Relaxed structures: C2/m Ni3Sn4(100) on I41/a SrWO4(001)

4 cells of Ni3Sn4(100) on 3 of SrWO4(001), with [001] along [100]; the film is strained by +4.0% and +0.4% in the plane and −1.7% along its normal. The learned potential PET-MAD placed the film on the substrate, for up to three pairs of terminations. DFT then relaxed up to 6 Å on each side of the interface, with the rest of the substrate held and the rest of the film rigid, and the same atoms of each slab alone.

The interface (24 Ni, 84 O, 32 Sn, 21 Sr and 21 W atoms), relaxed in r2SCAN+rVV10:
182
Lattice="5.4062 0 0 0 16.2186 0 0 0 46.08" pbc="T T F"
O 4.549 1.18 7.094
O 0.85 4.234 7.093
O 4.549 6.586 7.094
O 0.85 9.64 7.093
O 4.549 11.992 7.094
O 0.85 15.046 7.093
Sr 2.697 2.704 8.045
Sr 2.697 8.11 8.045
Sr 2.697 13.516 8.045
W 5.401 0.002 8.094
W 5.401 5.408 8.094
W 5.401 10.814 8.094
O 1.288 0.875 9.013
O 4.111 4.533 9.011
O 1.288 6.281 9.013
O 4.111 9.939 9.011
O 1.288 11.687 9.013
O 4.111 15.345 9.011
O 4.134 1.89 10
O 1.267 3.517 10.001
O 4.134 7.296 10
O 1.267 8.923 10.001
O 4.134 12.702 10
O 1.267 14.33 10.001
Sr 2.701 0 10.974
W 5.404 2.703 10.962
Sr 2.701 5.406 10.974
W 5.404 8.109 10.962
Sr 2.701 10.813 10.974
W 5.404 13.515 10.962
O 0.777 1.449 11.961
O 4.627 3.958 11.961
O 0.777 6.855 11.961
O 4.627 9.364 11.961
O 0.777 12.262 11.961
O 4.627 14.77 11.961
O 3.48 1.431 12.961
O 1.926 3.975 12.961
O 3.48 6.837 12.961
O 1.926 9.382 12.961
O 3.48 12.243 12.961
O 1.926 14.788 12.961
Sr 0 0 13.949
W 2.703 2.703 13.949
Sr 0 5.406 13.949
W 2.703 8.109 13.949
Sr 0 10.812 13.949
W 2.703 13.515 13.949
O 1.431 1.926 14.938
O 3.975 3.48 14.938
O 1.431 7.332 14.938
O 3.975 8.886 14.938
O 1.431 12.738 14.938
O 3.975 14.293 14.938
O 3.975 0.777 15.921
O 1.431 4.629 15.921
O 3.975 6.183 15.921
O 1.431 10.035 15.921
O 3.975 11.59 15.921
O 1.431 15.441 15.921
W 2.703 0 16.91
Sr 0 2.703 16.91
W 2.703 5.406 16.91
Sr 0 8.109 16.91
W 2.703 10.812 16.91
Sr 0 13.515 16.91
O 1.926 1.272 17.898
O 3.48 4.134 17.898
O 1.926 6.678 17.898
O 3.48 9.54 17.898
O 1.926 12.085 17.898
O 3.48 14.946 17.898
O 4.629 1.272 18.882
O 0.777 4.134 18.882
O 4.629 6.678 18.882
O 0.777 9.54 18.882
O 4.629 12.085 18.882
O 0.777 14.946 18.882
W 0 0 19.871
Sr 2.703 2.703 19.871
W 0 5.406 19.871
Sr 2.703 8.109 19.871
W 0 10.812 19.871
Sr 2.703 13.515 19.871
O 1.272 0.777 20.859
O 4.134 4.629 20.859
O 1.272 6.183 20.859
O 4.134 10.035 20.859
O 1.272 11.59 20.859
O 4.134 15.441 20.859
O 4.166 7.313 21.827
O 1.229 8.905 21.82
O 4.159 12.749 21.846
O 4.152 1.932 21.906
O 1.232 3.474 21.858
O 1.263 14.317 21.876
Sr 2.718 5.386 22.803
W 0 8.104 22.833
Sr 2.697 10.811 22.794
Sr 2.729 0.012 22.886
W 0.013 2.696 22.903
W 0.002 13.526 22.859
O 0.824 1.401 23.837
O 0.853 6.856 23.794
O 4.558 9.34 23.815
O 0.839 12.275 23.822
O 4.58 3.952 23.877
O 4.628 14.775 23.878
O 1.819 3.967 24.679
O 3.587 6.805 24.723
O 1.819 9.399 24.702
O 3.555 12.171 24.703
O 3.629 1.475 24.917
O 1.933 14.84 24.89
W 2.686 8.098 25.607
W 2.713 2.807 25.73
W 2.678 13.4 25.693
Sr 0.039 5.441 25.755
Sr 5.371 10.782 25.755
Sr 0.043 16.209 25.872
O 1.499 7.291 26.61
O 1.44 12.57 26.614
O 1.48 2.013 26.687
O 3.843 8.936 26.688
O 3.72 3.852 26.796
O 3.898 14.004 26.853
Ni 4.165 4.576 28.539
Ni 4.242 8.919 28.542
Ni 4.282 13.182 28.565
Ni 4.292 0.588 28.836
Sn 5.309 6.744 29.245
Sn 0.128 2.679 29.343
Sn 0.03 10.991 29.291
Sn 0.464 14.973 29.323
Sn 2.348 4.807 30.218
Sn 2.353 8.855 30.173
Sn 2.469 12.892 30.27
Sn 2.422 0.788 30.392
Ni 5.078 8.852 30.905
Ni 5.05 4.793 30.97
Ni 5.103 12.924 30.984
Ni 5.129 0.742 31.172
Ni 1.255 6.827 31.546
Ni 1.306 10.892 31.589
Ni 1.289 2.792 31.676
Ni 1.323 14.94 31.728
Sn 3.875 6.849 32.143
Sn 3.916 2.821 32.199
Sn 3.917 10.84 32.165
Sn 3.939 14.914 32.184
Sn 0.922 4.832 33.3
Sn 0.927 8.854 33.267
Sn 0.924 12.891 33.328
Sn 0.944 0.757 33.41
Ni 2.342 2.779 34.146
Ni 2.342 6.833 34.146
Ni 2.342 10.888 34.146
Ni 2.342 14.942 34.146
Sn 3.762 0.753 34.992
Sn 3.762 4.808 34.992
Sn 3.762 8.862 34.992
Sn 3.762 12.917 34.992
Sn 0.832 2.78 36.178
Sn 0.832 6.835 36.178
Sn 0.832 10.889 36.178
Sn 0.832 14.944 36.178
Ni 3.468 2.782 36.6
Ni 3.468 6.837 36.6
Ni 3.468 10.891 36.6
Ni 3.468 14.946 36.6
Ni 5.076 0.752 37.288
Ni 5.076 4.807 37.288
Ni 5.076 8.862 37.288
Ni 5.076 12.916 37.288
Sn 2.336 0.753 38.086
Sn 2.336 4.808 38.086
Sn 2.336 8.863 38.086
Sn 2.336 12.917 38.086
Sn 4.61 2.783 38.98
Sn 4.61 6.837 38.98
Sn 4.61 10.892 38.98
Sn 4.61 14.947 38.98

The strained slab of C2/m Ni3Sn4(100) alone (24 Ni and 32 Sn atoms), relaxed in r2SCAN+rVV10:
56
Lattice="5.4062 0 0 0 16.2186 0 0 0 24" pbc="T T F"
Ni 4.306 0.765 6.858
Ni 4.305 4.824 6.858
Ni 4.305 8.88 6.858
Ni 4.305 12.93 6.858
Sn 0.192 2.795 7.421
Sn 0.193 6.852 7.421
Sn 0.198 10.905 7.421
Sn 0.195 14.956 7.421
Sn 2.413 0.766 8.406
Sn 2.412 4.821 8.406
Sn 2.414 8.875 8.409
Sn 2.415 12.93 8.409
Ni 5.155 0.767 9.214
Ni 5.155 4.821 9.214
Ni 5.154 8.876 9.215
Ni 5.154 12.931 9.215
Ni 1.337 2.794 9.779
Ni 1.337 6.848 9.78
Ni 1.337 10.903 9.781
Ni 1.337 14.957 9.78
Sn 3.95 2.794 10.307
Sn 3.951 6.847 10.308
Sn 3.951 10.903 10.309
Sn 3.951 14.959 10.308
Sn 0.99 0.766 11.491
Sn 0.99 4.82 11.491
Sn 0.99 8.875 11.492
Sn 0.99 12.93 11.492
Ni 2.402 2.792 12.29
Ni 2.402 6.847 12.29
Ni 2.402 10.902 12.29
Ni 2.402 14.956 12.29
Sn 3.822 0.767 13.137
Sn 3.822 4.822 13.137
Sn 3.822 8.876 13.137
Sn 3.822 12.931 13.137
Sn 0.892 2.794 14.322
Sn 0.892 6.848 14.322
Sn 0.892 10.903 14.322
Sn 0.892 14.958 14.322
Ni 3.528 2.796 14.744
Ni 3.528 6.85 14.744
Ni 3.528 10.905 14.744
Ni 3.528 14.96 14.744
Ni 5.136 0.766 15.432
Ni 5.136 4.821 15.432
Ni 5.136 8.876 15.432
Ni 5.136 12.93 15.432
Sn 2.396 0.767 16.231
Sn 2.396 4.822 16.231
Sn 2.396 8.877 16.231
Sn 2.396 12.931 16.231
Sn 4.67 2.797 17.125
Sn 4.67 6.851 17.125
Sn 4.67 10.906 17.125
Sn 4.67 14.961 17.125

The interface (24 Ni, 84 O, 32 Sn, 21 Sr and 21 W atoms), relaxed in r2SCAN+rVV10:
182
Lattice="5.4062 0 0 0 16.2186 0 0 0 46.08" pbc="T T F"
O 4.549 1.18 6.979
O 0.85 4.234 6.977
O 4.549 6.586 6.979
O 0.85 9.64 6.977
O 4.549 11.992 6.979
O 0.85 15.046 6.977
Sr 2.697 2.704 7.929
Sr 2.697 8.11 7.929
Sr 2.697 13.516 7.929
W 5.401 0.002 7.978
W 5.401 5.408 7.978
W 5.401 10.814 7.978
O 1.288 0.875 8.897
O 4.111 4.533 8.895
O 1.288 6.281 8.897
O 4.111 9.939 8.895
O 1.288 11.687 8.897
O 4.111 15.345 8.895
O 4.134 1.89 9.884
O 1.267 3.517 9.885
O 4.134 7.296 9.884
O 1.267 8.923 9.885
O 4.134 12.702 9.884
O 1.267 14.33 9.885
W 5.404 2.703 10.846
W 5.404 8.109 10.846
W 5.404 13.515 10.846
Sr 2.701 0 10.858
Sr 2.701 5.406 10.858
Sr 2.701 10.813 10.858
O 0.777 1.449 11.845
O 4.627 3.958 11.846
O 0.777 6.855 11.845
O 4.627 9.364 11.846
O 0.777 12.262 11.845
O 4.627 14.77 11.846
O 3.48 1.431 12.845
O 1.926 3.975 12.845
O 3.48 6.837 12.845
O 1.926 9.382 12.845
O 3.48 12.243 12.845
O 1.926 14.788 12.845
Sr 0 0 13.834
W 2.703 2.703 13.834
Sr 0 5.406 13.834
W 2.703 8.109 13.834
Sr 0 10.812 13.834
W 2.703 13.515 13.834
O 1.431 1.926 14.822
O 3.975 3.48 14.822
O 1.431 7.332 14.822
O 3.975 8.886 14.822
O 1.431 12.738 14.822
O 3.975 14.293 14.822
O 3.975 0.777 15.806
O 1.431 4.629 15.806
O 3.975 6.183 15.806
O 1.431 10.035 15.806
O 3.975 11.59 15.806
O 1.431 15.441 15.806
W 2.703 0 16.794
Sr 0 2.703 16.794
W 2.703 5.406 16.794
Sr 0 8.109 16.794
W 2.703 10.812 16.794
Sr 0 13.515 16.794
O 1.926 1.272 17.783
O 3.48 4.134 17.783
O 1.926 6.678 17.783
O 3.48 9.54 17.783
O 1.926 12.085 17.783
O 3.48 14.946 17.783
O 4.629 1.272 18.767
O 0.777 4.134 18.767
O 4.629 6.678 18.767
O 0.777 9.54 18.767
O 4.629 12.085 18.767
O 0.777 14.946 18.767
W 0 0 19.755
Sr 2.703 2.703 19.755
W 0 5.406 19.755
Sr 2.703 8.109 19.755
W 0 10.812 19.755
Sr 2.703 13.515 19.755
O 1.272 0.777 20.743
O 4.134 4.629 20.743
O 1.272 6.183 20.743
O 4.134 10.035 20.743
O 1.272 11.59 20.743
O 4.134 15.441 20.743
O 1.239 3.489 21.744
O 4.165 7.32 21.742
O 4.177 12.729 21.734
O 1.237 14.299 21.718
O 4.148 1.935 21.758
O 1.243 8.896 21.758
Sr 2.7 0.003 22.703
Sr 2.704 5.389 22.696
Sr 2.714 10.816 22.713
W 0.008 13.516 22.748
W 5.403 2.71 22.759
W 5.406 8.102 22.756
O 0.818 1.445 23.721
O 4.581 3.963 23.746
O 0.853 6.861 23.732
O 0.836 12.241 23.706
O 4.551 14.773 23.694
O 4.584 9.345 23.753
O 1.771 14.777 24.538
O 1.825 3.991 24.647
O 3.586 6.788 24.605
O 3.591 12.204 24.628
O 3.563 1.422 24.704
O 1.866 9.418 24.703
W 2.717 8.066 25.535
W 2.67 13.513 25.48
W 2.689 2.723 25.591
Sr 0.018 5.432 25.693
Sr 0.007 10.839 25.716
Sr 0.017 16.189 25.662
O 1.502 12.72 26.53
O 3.799 14.414 26.482
O 1.498 1.932 26.598
O 3.836 3.622 26.644
O 1.563 7.234 26.558
O 3.931 8.792 26.634
Sn 4.291 4.03 28.942
Sn 4.349 8.191 28.905
Sn 4.34 12.187 28.892
Sn 4.294 0.009 28.963
Ni 0.17 6.095 29.596
Ni 0.206 2.047 29.73
Ni 0.238 10.171 29.718
Ni 0.21 14.215 29.768
Sn 1.753 8.138 30.241
Sn 1.745 0.02 30.323
Sn 1.727 4.087 30.272
Sn 1.771 12.195 30.288
Sn 4.039 2.026 31.604
Sn 4.051 6.108 31.573
Sn 4.032 10.203 31.568
Sn 4.022 14.221 31.602
Ni 1.38 6.118 31.911
Ni 1.404 2.065 31.992
Ni 1.401 10.158 31.995
Ni 1.403 14.217 32.022
Ni 2.911 4.091 32.799
Ni 2.911 8.134 32.788
Ni 2.88 12.194 32.844
Ni 2.88 0.03 32.852
Sn 0.25 0.026 33.301
Sn 0.256 4.095 33.277
Sn 0.249 8.141 33.264
Sn 0.245 12.189 33.286
Sn 2.6 2.058 34.482
Sn 2.6 6.113 34.482
Sn 2.6 10.168 34.482
Sn 2.6 14.222 34.482
Ni 4.039 0.031 35.261
Ni 4.039 4.085 35.261
Ni 4.039 8.14 35.261
Ni 4.039 12.195 35.261
Sn 0.064 2.057 36.036
Sn 0.064 6.112 36.036
Sn 0.064 10.166 36.036
Sn 0.064 14.221 36.036
Sn 2.601 0.028 37.405
Sn 2.601 4.082 37.405
Sn 2.601 8.137 37.405
Sn 2.601 12.192 37.405
Ni 5.251 0.03 37.665
Ni 5.251 4.084 37.665
Ni 5.251 8.139 37.665
Ni 5.251 12.193 37.665
Ni 1.384 2.056 38.254
Ni 1.384 6.11 38.254
Ni 1.384 10.165 38.254
Ni 1.384 14.22 38.254
Sn 4.255 2.058 39.07
Sn 4.255 6.113 39.07
Sn 4.255 10.167 39.07
Sn 4.255 14.222 39.07

The strained slab of C2/m Ni3Sn4(100) alone (24 Ni and 32 Sn atoms), relaxed in r2SCAN+rVV10:
56
Lattice="5.4062 0 0 0 16.2186 0 0 0 24" pbc="T T F"
Sn 4.386 0.033 6.947
Sn 4.386 4.088 6.947
Sn 4.386 8.142 6.947
Sn 4.386 12.197 6.947
Ni 0.248 2.06 7.773
Ni 0.248 6.115 7.773
Ni 0.248 10.17 7.773
Ni 0.248 14.224 7.773
Sn 1.795 0.033 8.34
Sn 1.795 4.088 8.34
Sn 1.795 8.142 8.34
Sn 1.795 12.197 8.34
Sn 4.051 2.06 9.617
Sn 4.051 6.115 9.617
Sn 4.051 10.169 9.617
Sn 4.051 14.224 9.617
Ni 1.413 2.06 10.054
Ni 1.413 6.115 10.054
Ni 1.413 10.169 10.054
Ni 1.413 14.224 10.054
Ni 2.913 0.033 10.862
Ni 2.913 4.087 10.862
Ni 2.913 8.142 10.862
Ni 2.913 12.197 10.862
Sn 0.258 0.033 11.325
Sn 0.258 4.087 11.325
Sn 0.258 8.142 11.325
Sn 0.258 12.197 11.325
Sn 2.614 2.06 12.525
Sn 2.614 6.115 12.525
Sn 2.614 10.169 12.525
Sn 2.614 14.224 12.525
Ni 4.053 0.033 13.304
Ni 4.053 4.087 13.304
Ni 4.053 8.142 13.304
Ni 4.053 12.197 13.304
Sn 0.077 2.059 14.079
Sn 0.077 6.114 14.079
Sn 0.077 10.168 14.079
Sn 0.077 14.223 14.079
Sn 2.614 0.03 15.448
Sn 2.614 4.084 15.448
Sn 2.614 8.139 15.448
Sn 2.614 12.194 15.448
Ni 5.265 0.031 15.708
Ni 5.265 4.086 15.708
Ni 5.265 8.141 15.708
Ni 5.265 12.195 15.708
Ni 1.398 2.057 16.297
Ni 1.398 6.112 16.297
Ni 1.398 10.167 16.297
Ni 1.398 14.221 16.297
Sn 4.268 2.06 17.113
Sn 4.268 6.115 17.113
Sn 4.268 10.169 17.113
Sn 4.268 14.224 17.113

The interface (24 Ni, 84 O, 32 Sn, 21 Sr and 21 W atoms), relaxed in r2SCAN+rVV10:
182
Lattice="5.4062 0 0 0 16.2186 0 0 0 46.08" pbc="T T F"
O 4.549 1.18 7.014
O 0.85 4.234 7.012
O 4.549 6.586 7.014
O 0.85 9.64 7.012
O 4.549 11.992 7.014
O 0.85 15.046 7.012
W 5.401 0.002 8.013
Sr 2.697 2.704 7.964
W 5.401 5.408 8.013
Sr 2.697 8.11 7.964
W 5.401 10.814 8.013
Sr 2.697 13.516 7.964
O 1.288 0.875 8.932
O 4.111 4.533 8.93
O 1.288 6.281 8.932
O 4.111 9.939 8.93
O 1.288 11.687 8.932
O 4.111 15.345 8.93
O 4.134 1.89 9.919
O 1.267 3.517 9.92
O 4.134 7.296 9.919
O 1.267 8.923 9.92
O 4.134 12.702 9.919
O 1.267 14.33 9.92
Sr 2.701 0 10.893
W 5.404 2.703 10.881
Sr 2.701 5.406 10.893
W 5.404 8.109 10.881
Sr 2.701 10.813 10.893
W 5.404 13.515 10.881
O 0.777 1.449 11.88
O 4.627 3.958 11.881
O 0.777 6.855 11.88
O 4.627 9.364 11.881
O 0.777 12.262 11.88
O 4.627 14.77 11.881
O 3.48 1.431 12.88
O 1.926 3.975 12.88
O 3.48 6.837 12.88
O 1.926 9.382 12.88
O 3.48 12.243 12.88
O 1.926 14.788 12.88
Sr 0 0 13.868
W 2.703 2.703 13.868
Sr 0 5.406 13.868
W 2.703 8.109 13.868
Sr 0 10.812 13.868
W 2.703 13.515 13.868
O 1.431 1.926 14.857
O 3.975 3.48 14.857
O 1.431 7.332 14.857
O 3.975 8.886 14.857
O 1.431 12.738 14.857
O 3.975 14.293 14.857
O 3.975 0.777 15.841
O 1.431 4.629 15.841
O 3.975 6.183 15.841
O 1.431 10.035 15.841
O 3.975 11.59 15.841
O 1.431 15.441 15.841
W 2.703 0 16.829
Sr 0 2.703 16.829
W 2.703 5.406 16.829
Sr 0 8.109 16.829
W 2.703 10.812 16.829
Sr 0 13.515 16.829
O 1.926 1.272 17.818
O 3.48 4.134 17.818
O 1.926 6.678 17.818
O 3.48 9.54 17.818
O 1.926 12.085 17.818
O 3.48 14.946 17.818
O 4.629 1.272 18.801
O 0.777 4.134 18.801
O 4.629 6.678 18.801
O 0.777 9.54 18.801
O 4.629 12.085 18.801
O 0.777 14.946 18.801
W 0 0 19.79
Sr 2.703 2.703 19.79
W 0 5.406 19.79
Sr 2.703 8.109 19.79
W 0 10.812 19.79
Sr 2.703 13.515 19.79
O 1.272 0.777 20.778
O 4.134 4.629 20.778
O 1.272 6.183 20.778
O 4.134 10.035 20.778
O 1.272 11.59 20.778
O 4.134 15.441 20.778
O 4.17 1.916 21.789
O 1.239 3.491 21.786
O 4.173 7.323 21.773
O 1.254 8.881 21.795
O 4.161 12.737 21.766
O 1.231 14.303 21.77
Sr 2.699 5.419 22.729
Sr 2.704 10.816 22.743
Sr 2.699 16.215 22.739
W 0.001 2.706 22.798
W 0.001 8.104 22.796
W 5.399 13.518 22.785
O 0.844 12.26 23.735
O 0.844 1.472 23.788
O 4.557 3.952 23.774
O 0.836 6.859 23.783
O 4.585 9.374 23.754
O 4.576 14.785 23.758
O 3.597 6.825 24.635
O 3.617 12.251 24.617
O 3.579 1.399 24.684
O 1.833 4.037 24.67
O 1.843 9.408 24.731
O 1.83 14.845 24.66
W 2.72 2.729 25.546
W 2.736 13.542 25.535
W 2.729 8.089 25.584
Sr 5.377 5.394 25.739
Sr 5.387 10.843 25.717
Sr 0.002 16.2 25.759
O 1.564 12.693 26.532
O 1.53 1.958 26.64
O 3.882 3.518 26.597
O 1.591 7.181 26.64
O 3.931 8.855 26.595
O 3.898 14.343 26.596
Sn 1.396 10.72 28.938
Sn 1.348 14.762 28.915
Sn 1.359 2.574 28.963
Sn 1.407 6.749 28.97
Ni 4.185 2.592 29.55
Ni 4.195 14.756 29.521
Ni 4.218 6.711 29.573
Ni 4.231 10.753 29.574
Ni 0.347 4.661 30.097
Ni 0.294 0.589 30.181
Ni 0.339 8.702 30.238
Ni 0.333 12.753 30.21
Sn 3.059 4.654 30.429
Sn 3.024 0.555 30.458
Sn 3.058 8.737 30.505
Sn 3.012 12.758 30.467
Sn 0.031 2.639 31.842
Sn 0.061 14.78 31.827
Sn 0.058 6.66 31.866
Sn 0.091 10.734 31.854
Ni 1.512 0.605 32.544
Ni 1.522 4.643 32.52
Ni 1.538 8.69 32.584
Ni 1.537 12.763 32.585
Sn 2.942 2.622 33.382
Sn 2.954 6.662 33.386
Sn 2.965 10.73 33.386
Sn 2.955 14.792 33.379
Sn 5.341 0.594 34.552
Sn 5.341 4.649 34.552
Sn 5.341 8.704 34.552
Sn 5.341 12.758 34.552
Ni 2.647 0.591 35.073
Ni 2.647 4.646 35.073
Ni 2.647 8.7 35.073
Ni 2.647 12.755 35.073
Ni 4.187 2.62 35.783
Ni 4.187 6.675 35.783
Ni 4.187 10.729 35.783
Ni 4.187 14.784 35.783
Sn 1.517 2.62 36.319
Sn 1.517 6.675 36.319
Sn 1.517 10.73 36.319
Sn 1.517 14.784 36.319
Sn 3.789 0.591 37.553
Sn 3.789 4.645 37.553
Sn 3.789 8.7 37.553
Sn 3.789 12.754 37.553
Ni 5.302 2.617 38.142
Ni 5.302 6.671 38.142
Ni 5.302 10.726 38.142
Ni 5.302 14.78 38.142
Sn 1.148 0.587 39.01
Sn 1.148 4.642 39.01
Sn 1.148 8.697 39.01
Sn 1.148 12.751 39.01

The strained slab of C2/m Ni3Sn4(100) alone (24 Ni and 32 Sn atoms), relaxed in r2SCAN+rVV10:
56
Lattice="5.4062 0 0 0 16.2186 0 0 0 24" pbc="T T F"
Sn 1.334 2.624 6.992
Sn 1.334 6.679 6.992
Sn 1.334 10.733 6.992
Sn 1.334 14.788 6.991
Ni 4.208 2.624 7.723
Ni 4.208 6.678 7.723
Ni 4.208 10.733 7.723
Ni 4.208 14.788 7.723
Ni 0.328 0.597 8.299
Ni 0.328 4.651 8.299
Ni 0.328 8.706 8.299
Ni 0.328 12.761 8.299
Sn 3 0.596 8.55
Sn 3 4.651 8.55
Sn 3 8.706 8.551
Sn 3 12.761 8.551
Sn 0.093 2.624 9.949
Sn 0.093 6.679 9.949
Sn 0.092 10.733 9.949
Sn 0.093 14.788 9.949
Ni 1.535 0.597 10.675
Ni 1.535 4.651 10.675
Ni 1.535 8.706 10.675
Ni 1.535 12.761 10.675
Sn 2.969 2.623 11.481
Sn 2.969 6.678 11.481
Sn 2.969 10.733 11.481
Sn 2.969 14.787 11.481
Sn 5.344 0.598 12.656
Sn 5.344 4.653 12.656
Sn 5.344 8.708 12.656
Sn 5.344 12.762 12.656
Ni 2.65 0.595 13.177
Ni 2.65 4.65 13.177
Ni 2.65 8.704 13.177
Ni 2.65 12.759 13.177
Ni 4.19 2.624 13.887
Ni 4.19 6.679 13.887
Ni 4.19 10.733 13.887
Ni 4.19 14.788 13.887
Sn 1.52 2.625 14.423
Sn 1.52 6.679 14.423
Sn 1.52 10.734 14.423
Sn 1.52 14.788 14.423
Sn 3.793 0.595 15.658
Sn 3.793 4.649 15.658
Sn 3.793 8.704 15.658
Sn 3.793 12.758 15.658
Ni 5.305 2.621 16.246
Ni 5.305 6.675 16.246
Ni 5.305 10.73 16.246
Ni 5.305 14.785 16.246
Sn 1.151 0.591 17.114
Sn 1.151 4.646 17.114
Sn 1.151 8.701 17.114
Sn 1.151 12.755 17.114
